Relaxed structures: amorphous Hf71Al17Si12 oxide

A learned potential made each cell by melting and quenching, and DFT then relaxed it at 0 K.

A cell of the glass, with its volume free (Al6Hf24O65Si4), relaxed in r2SCAN+rVV10:
99
Lattice="10.688 0 0 0 10.688 0 0 0 10.688" pbc="T T T"
O 7.611 9.141 0.034
O 0.626 9.635 0.025
O 4.973 5.071 0.161
O 6.166 1.607 0.303
O 1.596 3.26 0.398
O 10.332 5.89 0.443
O 9.62 3.301 0.452
O 4.212 7.779 0.49
O 2.266 0.759 0.823
O 8.397 1.022 0.945
O 7.253 3.787 0.889
Hf 5.297 3.249 1.089
Hf 6.469 10.491 1.164
Hf 8.546 5.322 1.282
O 1.247 7.819 1.661
Hf 4.931 6.467 1.759
O 6.96 6.557 1.766
O 9.802 9.779 1.933
Al 1.8 2.336 1.979
Al 9.419 2.282 1.978
Hf 1.145 10.136 1.979
O 0.27 1.449 2.068
O 4.663 10.431 2.139
O 3.597 2.649 2.228
O 9.322 3.948 2.705
O 5.112 4.583 2.754
O 3.123 6.144 2.82
O 7.368 9.478 2.803
O 6.002 1.853 2.953
O 9.137 6.386 3.024
Si 1.99 7.32 3.036
O 1.509 3.807 3.214
Al 4.311 1.202 3.273
O 5.343 7.816 3.309
O 2.324 0.841 3.406
O 2.688 8.774 3.364
Al 4.398 9.258 3.448
O 8.747 1.576 3.458
Hf 7.475 7.486 3.528
Hf 3.456 4.131 3.763
Hf 8.976 10.261 3.785
Hf 10.56 4.992 3.856
O 1.003 6.676 4.119
O 0.344 10.178 4.108
Al 7.224 1.952 4.234
O 4.691 10.558 4.607
Si 1.398 0.544 4.746
O 3.92 2.344 4.724
O 6.803 6.108 4.773
O 8.755 8.495 4.935
O 7.519 0.398 5.132
O 7.134 3.483 5.168
Si 6.297 4.832 5.542
O 0.798 1.721 5.64
O 10.086 4.294 5.575
O 4.669 4.625 5.568
O 2.387 10.457 5.821
Hf 4.141 0.942 6.21
O 2.356 4.892 6.301
Hf 9.474 8.162 6.82
Si 3.712 4.224 6.929
Hf 8.689 4.314 6.928
O 9.909 10.338 6.949
O 5.92 1.013 7.041
O 8.758 2.119 7.021
O 0.875 7.928 6.971
Hf 7.859 0.229 7.111
O 6.71 5.026 7.114
O 9.127 6.288 7.112
O 3.575 8.058 7.311
O 3.799 2.681 7.355
Hf 10.653 1.603 7.516
Hf 2.28 6.53 7.564
Hf 2.05 9.507 7.575
O 7.804 8.897 7.752
O 4.077 5.293 8.113
O 3.837 10.624 8.145
O 1.392 0.445 8.463
O 1.112 3.01 8.525
O 9.252 3.923 8.788
O 7.41 0.713 9.046
O 6.431 3.263 9.044
O 5.93 7.428 8.953
Hf 5.395 1.258 9.058
Hf 6.055 5.303 9.142
O 1.21 5.932 9.138
O 2.27 8.23 9.294
Al 7.71 7.887 9.391
O 9.619 8.221 9.418
Hf 4.38 8.575 9.385
O 9.825 1.187 9.454
Hf 2.244 1.778 9.815
Hf 0.254 4.26 9.93
Hf 8.101 2.451 10.013
O 7.75 6.1 9.95
O 4.063 2.447 10.086
O 5.259 10.17 10.156
Hf 0.619 7.576 10.393
Hf 9.403 10.206 10.567

A cell of the glass, with its volume free (Al6Hf25O67Si4), relaxed in r2SCAN+rVV10:
102
Lattice="10.6974 0 0 0 10.6974 0 0 0 10.6974" pbc="T T T"
Hf 2.672 7.022 0.231
O 3.496 0.649 0.254
Si 1.843 0.805 0.305
Hf 9.597 8.341 0.415
Si 7.82 1.941 0.491
O 1.607 2.425 0.543
O 8.484 3.399 0.472
O 1.556 4.974 0.457
O 4.696 7.76 0.494
O 4.286 3.23 0.779
Hf 6.57 6.997 0.803
O 6.074 5.241 1.43
O 1.156 0.018 1.55
O 5.555 10.274 1.635
Hf 5.23 1.657 1.668
O 7.239 1.584 1.977
Hf 0.849 3.812 2.05
O 9.905 5.128 2.014
O 9.232 9.826 1.957
O 3.174 6.248 2.056
O 8.283 7.356 2.166
O 0.064 7.608 2.246
Hf 4.404 4.643 2.253
O 10.203 2.319 2.455
Si 9.588 6.539 2.738
O 5.967 8.075 2.68
O 2.858 8.623 2.846
Hf 7.426 9.383 2.818
O 3.839 0.874 2.929
Hf 10.534 0.375 2.974
O 2.614 3.554 2.979
O 5.172 3.037 3.323
Al 1.225 8.25 3.394
Hf 4.486 9.706 3.538
Al 3.445 6.959 3.721
O 0.392 4.186 4.07
O 4.495 5.542 4.107
O 1.278 1.205 4.202
Hf 9.32 3.116 4.194
O 7.625 3.964 4.244
O 6.321 10.411 4.205
O 1.753 6.814 4.326
O 0.487 9.513 4.346
Hf 3.113 2.116 4.352
O 9.692 6.505 4.366
O 9.041 1.147 4.564
O 8.399 9.135 4.636
O 4.354 8.029 4.838
Hf 5.766 4.23 5.022
Al 0.629 5.634 5.042
O 3.56 10.667 5.237
O 6.747 6.04 5.556
Hf 7.723 0.167 5.781
O 4.243 3.11 5.783
Al 5.374 7.117 5.965
Hf 1.413 10.685 5.978
Hf 9.472 8.186 6.073
O 9.627 3.776 6.169
O 2.174 1.994 6.332
O 6.007 0.862 6.478
O 1.594 4.83 6.466
O 10.675 6.553 6.493
O 6.681 3.631 6.746
Hf 8.138 5.072 6.765
O 5.856 8.557 6.885
O 0.317 9.141 6.918
O 10.669 1.05 6.988
O 4.58 5.971 6.982
Hf 4.561 10.237 7.077
O 8.374 9.586 7.208
Al 3.517 2.74 7.367
Hf 0.496 3.019 7.351
O 8.34 7.064 7.375
O 2.612 9.92 7.503
Si 1.049 5.941 7.574
O 8.045 1.359 7.766
O 4.337 1.331 8.103
Hf 6.238 2.2 8.18
O 1.889 7.084 8.273
O 2.197 3.148 8.48
Hf 7.172 8.352 8.536
O 4.717 3.744 8.595
O 0.174 5.009 8.56
Al 4.943 5.558 8.602
O 7.996 4.537 8.651
Hf 9.637 0.685 8.814
Hf 1.221 8.991 8.835
O 5.661 9.85 8.91
O 10.196 2.654 9.043
O 6.196 6.681 9.272
O 9.856 9.314 9.349
O 1.099 0.305 9.631
O 3.648 5.661 9.84
Hf 9.385 4.653 9.978
O 2.915 8.89 10.012
Hf 2.891 3.775 10.17
O 6.403 1.892 10.29
O 8.854 6.53 10.503
O 0.784 7.797 10.543
O 8.806 0.833 10.593
O 7.452 8.716 10.601
Hf 4.656 9.67 10.585

A cell of the glass, with its volume free (Al6Hf24O65Si4), relaxed in r2SCAN+rVV10:
99
Lattice="10.5057 0 0 0 10.5057 0 0 0 10.5057" pbc="T T T"
O 5.429 2.1 0.037
O 3.078 0.763 0.085
Hf 5.144 10.353 0.136
O 0.065 1.998 0.244
O 2.983 3.245 0.246
O 0.664 4.637 0.266
Al 7.934 9.117 0.329
O 9.044 10.492 0.31
Hf 1.872 9.638 0.614
O 5.139 5.644 0.738
O 8.745 5.388 0.793
Hf 6.087 3.899 0.921
Hf 0.052 6.693 0.986
O 7.909 2.53 1.175
Si 1.957 4.108 1.161
Hf 3.664 6.817 1.269
O 9.098 8.112 1.322
O 6.446 9.175 1.297
O 1.663 7.834 1.352
O 2.429 5.423 1.938
O 0.413 10.21 1.899
Hf 9.524 1.268 1.955
Hf 3.514 1.771 1.966
O 5.146 0.581 2.067
O 2.793 10.279 2.321
O 1.846 3.052 2.443
O 4.832 3.221 2.5
O 9.869 3.317 2.496
O 6.889 4.68 2.659
O 10.183 6.356 2.918
O 8.363 10.4 2.905
Al 9.043 8.712 2.991
O 4.137 7.615 3.098
Hf 8.822 4.877 3.18
Hf 6.389 10.079 3.269
O 7.463 8.163 3.667
Hf 1.418 10.2 3.744
O 0.253 1.355 3.823
Al 0.669 3.104 3.855
O 3.245 1.451 4.029
O 10.504 8.648 3.996
Hf 6.018 3.556 4.101
O 6.569 1.522 4.304
O 10.451 4.566 4.608
Si 3.471 7.726 4.595
O 8.074 3.527 4.697
O 2.196 6.717 4.685
Hf 0.284 6.691 4.924
O 2.854 9.243 4.919
O 8.563 6.185 4.983
O 5.726 9.471 5.055
O 6.058 5.331 5.182
Hf 6.657 7.345 5.297
Si 3.269 2.337 5.367
O 1.736 2.925 5.438
O 9.052 0.024 5.515
O 4.419 3.484 5.454
Hf 7.959 1.67 5.807
O 4.564 7.372 5.752
Hf 8.916 4.626 6.429
O 9.741 2.678 6.53
O 0.106 8.574 6.542
O 3.45 1.378 6.647
O 7.846 8.394 6.611
Si 9.186 9.335 6.552
Hf 4.58 10.106 6.699
O 0.058 5.782 6.775
Al 0.913 2.72 7.029
O 7.092 3.177 7.004
O 6.68 0.574 7.074
Hf 5.579 4.646 7.08
O 7.435 5.781 7.398
O 3.001 9.311 7.65
O 2 7.107 7.677
Al 1.357 8.747 7.771
O 5.476 8.743 7.929
O 8.945 9.952 8.041
O 1.906 3.795 8.054
O 1.216 1.393 8.168
O 4.782 3.188 8.24
O 4.911 6 8.247
Al 7.145 9.306 8.189
O 9.526 4.56 8.624
Hf 1.068 5.57 8.627
Hf 3.808 7.534 8.576
O 4.658 0.648 8.654
Hf 6.481 1.953 8.729
Hf 3.2 2.116 8.918
O 8.561 2.038 8.989
Hf 10.042 0.693 9.241
Hf 8.154 6.067 9.3
O 0.871 9.485 9.327
O 7.625 8.009 9.443
O 10.128 6.846 9.502
O 6.861 10.429 9.595
O 7.127 4.189 9.674
O 2.647 6.326 9.887
Hf 9.187 3.49 10.421
O 3.874 8.63 10.473

A cell of the glass, with its volume free (Al6Hf25O67Si4), relaxed in r2SCAN+rVV10:
102
Lattice="10.7554 0 0 0 10.7554 0 0 0 10.7554" pbc="T T T"
O 6.588 7.694 0.088
Hf 5.193 5.142 0.215
O 8.593 9.882 0.171
O 4.464 10.052 0.317
Hf 0.128 5.708 0.479
O 0.805 7.808 0.513
O 7.22 5.228 0.602
O 3.568 6.296 0.594
Hf 4.42 1.419 0.665
O 9.184 7.086 0.675
O 6.576 0.998 0.828
Hf 2.461 9.285 0.821
Si 7.628 6.786 0.874
Hf 1.219 1.572 1.021
O 0.22 3.564 1.049
O 0.668 10.267 1.234
Hf 10.049 8.882 1.258
O 2.831 0.499 1.549
O 9.257 1.468 1.486
O 1.425 5.776 2.141
O 6.51 9.656 2.213
O 4.358 2.531 2.338
O 5.217 5.238 2.318
O 7.365 6.927 2.507
O 2.835 8.353 2.472
Hf 7.678 0.638 2.591
O 9.412 5.093 2.618
Hf 9.97 3.084 2.71
Hf 3.437 6.45 2.656
O 0.846 1.761 3.031
Hf 7.227 4.868 2.961
O 8.947 9.653 3.001
O 7.874 2.905 3.063
O 10.473 7.736 3.19
Si 4.637 1.851 3.748
Hf 6.519 8.409 3.709
O 6.109 1.192 3.776
O 4.767 7.66 3.836
Hf 0.458 5.831 3.877
O 3.568 0.694 4.147
Si 9.512 8.623 4.125
O 2.546 5.647 4.358
Al 1.675 1.02 4.503
O 10.712 3.97 4.485
O 8.339 0.877 4.669
O 7.08 4.599 4.842
O 8.255 7.78 4.791
O 4.948 2.964 4.92
Hf 3.811 9.507 5.039
O 1.825 10.078 5.113
Hf 7.181 2.574 5.211
O 2.231 2.529 5.333
O 5.911 9.585 5.278
O 10.121 9.286 5.45
O 0.142 1.229 5.501
O 0.579 6.794 5.67
O 2.888 7.952 5.679
Al 2.635 6.28 6.1
Hf 3.574 3.688 6.197
Hf 0.407 3.065 6.278
Hf 9.359 0.351 6.379
O 8.819 2.784 6.45
O 4.303 5.581 6.427
Hf 1.103 8.643 6.523
O 1.789 4.699 6.703
O 6.36 1.489 6.834
O 9.151 5.656 6.904
Hf 8.527 7.565 6.862
O 8.05 9.614 7.038
O 4.003 10.061 7.042
Hf 6.147 10.236 7.274
O 6.744 7.054 7.413
Al 5.58 5.787 7.641
O 0.434 10.194 7.589
O 2.142 7.012 7.767
O 1.47 1.923 7.882
O 4.034 2.968 7.933
O 6.518 4.25 7.86
O 10.296 7.77 7.854
O 10.619 3.825 8.029
Hf 0.359 5.871 7.997
Hf 8.664 4.177 8.199
O 9.648 1.07 8.252
Si 0.653 0.673 8.623
Hf 6.034 2.382 8.746
Al 2.95 1.879 8.898
O 5.512 9.215 8.879
Al 3.801 9.891 8.955
O 7.064 0.427 9.119
O 4.596 5.922 9.124
O 4.533 0.966 9.205
O 2.212 0.115 9.281
Al 2.97 6.712 9.528
O 7.911 2.839 9.571
O 9.632 5.427 9.551
O 3.013 8.462 9.737
O 1.484 5.669 9.763
O 0.1 1.116 10.142
Hf 8.759 1.102 10.172
O 5.23 3.234 10.475
O 2.707 2.401 10.59
Hf 6.415 9.724 10.661

A cell of the glass, with its volume free (Al6Hf24O65Si4), relaxed in r2SCAN+rVV10:
99
Lattice="10.7139 0 0 0 10.7139 0 0 0 10.7139" pbc="T T T"
O 1.958 7.924 0.246
O 0.542 5.628 0.329
Hf 10.315 7.589 0.277
O 6.396 5.128 0.509
O 0.148 1.107 0.681
Hf 6.682 1.413 0.733
O 3.735 4.786 0.75
O 7.506 8.683 0.785
O 4.836 2.407 0.881
Si 9.541 1.862 1.09
O 8.943 6.386 1.124
Al 1.758 1.085 1.327
O 3.403 0.159 1.37
Hf 6.878 6.807 1.422
O 4.998 7.687 1.439
Hf 2.571 6.374 1.61
O 9.872 9.118 1.633
O 9.775 3.28 1.836
O 8.497 0.849 1.873
O 6.115 10.551 1.936
Hf 5.385 4.267 1.992
Hf 10.321 5.146 2.183
O 0.575 7.133 2.242
Hf 4.413 9.375 2.344
Al 3.98 1.634 2.362
O 6.712 2.562 2.492
O 1.597 4.856 2.463
O 2.352 2.297 2.557
Hf 8.106 9.696 2.634
O 1.368 10.7 2.811
O 6.494 5.604 3.002
O 2.844 7.982 3.003
O 3.914 5.579 3.08
Hf 0.534 8.963 3.173
O 7.5 7.881 3.303
O 4.583 3.018 3.554
O 4.187 0.593 3.849
Hf 2.729 3.988 3.948
O 9.428 5.843 3.904
O 9.552 9.744 4.11
O 4.917 8.895 4.229
Hf 6.15 1.753 4.361
O 6.986 10.555 4.541
Hf 7.478 6.251 4.643
Hf 4.051 7.031 4.598
Hf 2.187 0.547 4.703
O 0.887 4.352 4.726
O 1.416 9.363 4.937
O 7.035 4.243 5.024
O 8.093 1.957 5.201
O 2.487 2.444 5.341
Al 6.273 9.046 5.44
O 0.142 1.16 5.471
O 3.539 5.117 5.533
O 5.944 7.186 5.514
Hf 10.404 5.705 5.698
Hf 9.061 0.084 5.85
Si 8.064 3.417 5.932
O 9.599 3.815 6.073
O 2.871 7.493 6.077
Hf 0.759 2.904 6.268
O 7.93 9.041 6.291
O 5.691 1.918 6.444
O 8.569 6.335 6.423
O 0.083 7.497 6.398
O 2.543 10.693 6.704
Hf 1.53 8.859 6.882
O 5.499 9.494 7.083
O 10.277 9.741 7.144
O 0.983 4.992 7.167
O 7.506 3.631 7.453
Hf 3.163 5.66 7.492
Hf 9.151 8.035 7.589
O 8.138 0.989 7.685
Al 5.807 3.221 7.712
Hf 6.093 0.512 7.994
O 1.486 2.35 7.985
O 4.796 6.56 7.954
O 4.351 3.969 8.149
Al 5.336 8.126 8.293
O 2.127 7.344 8.401
Hf 2.434 0.806 8.623
O 4.338 1.165 8.729
Al 8.297 2.511 8.805
O 9.771 3.479 8.868
O 7.031 8.112 8.88
O 10.039 6.716 9.02
O 1.699 9.673 9.037
Hf 0.297 4.929 9.13
O 6.445 2.359 9.205
O 2.322 4.753 9.283
O 4.164 8.771 9.466
Si 2.606 8.392 9.553
O 9.24 9.011 9.607
O 6.838 10.552 9.869
Hf 3.615 3.413 10.008
Si 7.667 9.149 9.974
O 2.377 1.912 10.446
O 8.46 2.086 10.569

A cell of the glass, with its volume free (Al6Hf25O67Si4), relaxed in r2SCAN+rVV10:
102
Lattice="10.8084 0 0 0 10.8084 0 0 0 10.8084" pbc="T T T"
Si 3.472 1.008 0.025
O 3.117 2.509 0.46
O 10.635 1.951 0.645
Hf 3.831 4.382 0.615
O 3.065 8.257 0.897
O 5.915 8.888 0.868
O 1.004 9.912 1.091
Al 8.728 5.663 1.233
O 8.363 7.432 1.25
O 6.668 1.118 1.295
Hf 0.36 3.848 1.265
O 3.705 0.166 1.444
Al 4.629 7.783 1.447
O 4.944 6.098 1.539
Hf 10.069 8.605 1.501
Hf 8.877 1.389 1.655
O 2.156 4.777 1.693
O 10.356 5.764 2.132
O 9.371 10.377 2.068
O 7.496 4.884 2.158
Hf 5.63 10.451 2.217
O 9.63 3.218 2.491
Hf 2.49 9.575 2.484
O 4.594 3.895 2.665
Al 5.925 5.152 2.744
O 1.295 2.829 2.921
O 0.981 8.268 2.932
O 4.427 8.762 2.926
O 1.254 0.244 3.521
O 7.99 1.821 3.521
O 7.042 9.923 3.53
Hf 2.852 4.044 3.591
O 9.609 8.014 3.697
Hf 0.308 6.413 3.894
O 2.375 6.038 4.008
O 4.979 0.414 4.092
Si 1.264 1.735 4.139
O 5.86 5.975 4.336
Hf 9.236 3.289 4.471
O 2.588 9.311 4.629
Hf 0.427 9.389 4.678
Hf 6.884 0.926 4.84
O 2.621 2.33 4.843
O 10.53 4.787 4.774
Hf 8.1 8.785 4.758
O 10.737 1.925 5.066
Hf 4.042 6.522 5.171
O 9.43 10.224 5.203
O 3.866 4.474 5.347
O 7.693 4.218 5.419
Hf 4.101 10.051 5.595
O 0.541 7.649 5.701
O 7.812 7.274 5.845
O 5.898 2.275 5.851
Al 6.908 5.813 5.938
O 4.902 8.272 5.894
O 8.525 1.729 6.116
O 6.781 10.196 6.217
O 0.853 10.62 6.24
Al 10.015 0.68 6.469
Hf 4.037 2.878 6.55
O 3.575 0.91 6.759
O 2.91 6.737 6.784
O 5.379 6.107 7.037
Hf 7.427 3.086 7.223
O 3.271 9.468 7.475
O 7.606 5.254 7.594
Hf 1.17 7.283 7.645
O 8.914 10.17 7.71
O 2.42 3.126 7.794
Si 7.267 10.37 7.796
Hf 1.976 0.259 7.852
O 5.41 3.536 7.909
O 9.593 3.572 7.91
Hf 4.375 7.747 7.955
O 0.033 1.169 8.123
O 9.861 7.277 8.185
O 6.96 1.1 8.268
O 0.841 5.389 8.272
O 0.707 9.27 8.51
O 6.559 9.173 8.641
Al 9.757 8.974 8.742
Hf 9.318 5.378 8.797
Si 1.904 4.246 8.852
Hf 6.072 5.141 9.036
O 2.658 7.576 9.067
O 7.568 3.514 9.264
Hf 10.044 2.348 9.512
O 3.204 4.913 9.582
O 5.389 7.021 9.603
O 2.383 0.193 9.883
O 4.83 0.958 9.98
O 0.958 3.505 9.956
O 7.743 6.124 9.973
Hf 6.514 2 10.191
O 8.887 9.157 10.236
O 8.48 1.422 10.429
Hf 7.209 8.054 10.378
Hf 1.712 8.857 10.364
O 5.607 3.843 10.661
O 9.646 4.643 10.751
O 0.226 7.68 10.757
